Relaxed structures: GaBF4

In GaBF4, every Ga atom was replaced by Al or In. Each began in the structure of GaBF4, and the atoms and the lattice relaxed within its symmetry.

GaBF4 (I-42m), relaxed in PBEsol (GPAW):
{"group": "I-42m", "cell": {"a": 5.173, "c": 6.648}, "sites": [["B", "2b", 0, 0, 0.5], ["F", "8i", 0.1566, 0.1566, 0.3761], ["Ga", "2a", 0, 0, 0]]}

GaBF4 (I-42m), relaxed in r2SCAN (VASP):
{"group": "I-42m", "cell": {"a": 5.188, "c": 6.738}, "sites": [["B", "2b", 0, 0, 0.5], ["F", "8i", 0.1559, 0.1559, 0.3778], ["Ga", "2a", 0, 0, 0]]}

AlBF4 (I-42m), unstable to distortion according to a learned potential, relaxed in HSE06 (VASP) (doubtful: two programs disagree under PBEsol):
{"group": "I-42m", "cell": {"a": 5.322, "c": 6.965}, "sites": [["Al", "2a", 0, 0, 0], ["B", "2b", 0, 0, 0.5], ["F", "8i", 0.1518, 0.1518, 0.3826]]}

AlBF4 (I-42m), unstable to distortion according to a learned potential, relaxed in PBEsol (GPAW) (doubtful: two programs disagree under PBEsol):
{"group": "I-42m", "cell": {"a": 5.227, "c": 6.765}, "sites": [["Al", "2a", 0, 0, 0], ["B", "2b", 0, 0, 0.5], ["F", "8i", 0.1551, 0.1551, 0.3781]]}

AlBF4 (I-42m), unstable to distortion according to a learned potential, relaxed in r2SCAN (VASP) (doubtful: two programs disagree under PBEsol):
{"group": "I-42m", "cell": {"a": 5.252, "c": 6.913}, "sites": [["Al", "2a", 0, 0, 0], ["B", "2b", 0, 0, 0.5], ["F", "8i", 0.154, 0.154, 0.3808]]}

InBF4 (I-42m), relaxed in PBEsol (GPAW):
{"group": "I-42m", "cell": {"a": 5.42, "c": 7.023}, "sites": [["B", "2b", 0, 0, 0.5], ["F", "8i", 0.1495, 0.1495, 0.3827], ["In", "2a", 0, 0, 0]]}

InBF4 (I-42m), relaxed in r2SCAN (VASP):
{"group": "I-42m", "cell": {"a": 5.406, "c": 7.065}, "sites": [["B", "2b", 0, 0, 0.5], ["F", "8i", 0.1496, 0.1496, 0.3834], ["In", "2a", 0, 0, 0]]}

AlBF4 (I-42m), held on the lattice of GaBF4, relaxed in HSE06 (VASP):
{"group": "I-42m", "cell": {"a": 5.313, "c": 6.902}, "sites": [["Al", "2a", 0, 0, 0], ["B", "2b", 0, 0, 0.5], ["F", "8i", 0.152, 0.152, 0.3815]]}

AlBF4 (I-42m), held on the lattice of GaBF4, relaxed in PBEsol (GPAW):
{"group": "I-42m", "cell": {"a": 5.173, "c": 6.648}, "sites": [["Al", "2a", 0, 0, 0], ["B", "2b", 0, 0, 0.5], ["F", "8i", 0.1565, 0.1565, 0.376]]}

AlBF4 (I-42m), held on the lattice of GaBF4, relaxed in r2SCAN (VASP):
{"group": "I-42m", "cell": {"a": 5.188, "c": 6.739}, "sites": [["Al", "2a", 0, 0, 0], ["B", "2b", 0, 0, 0.5], ["F", "8i", 0.1557, 0.1557, 0.3777]]}
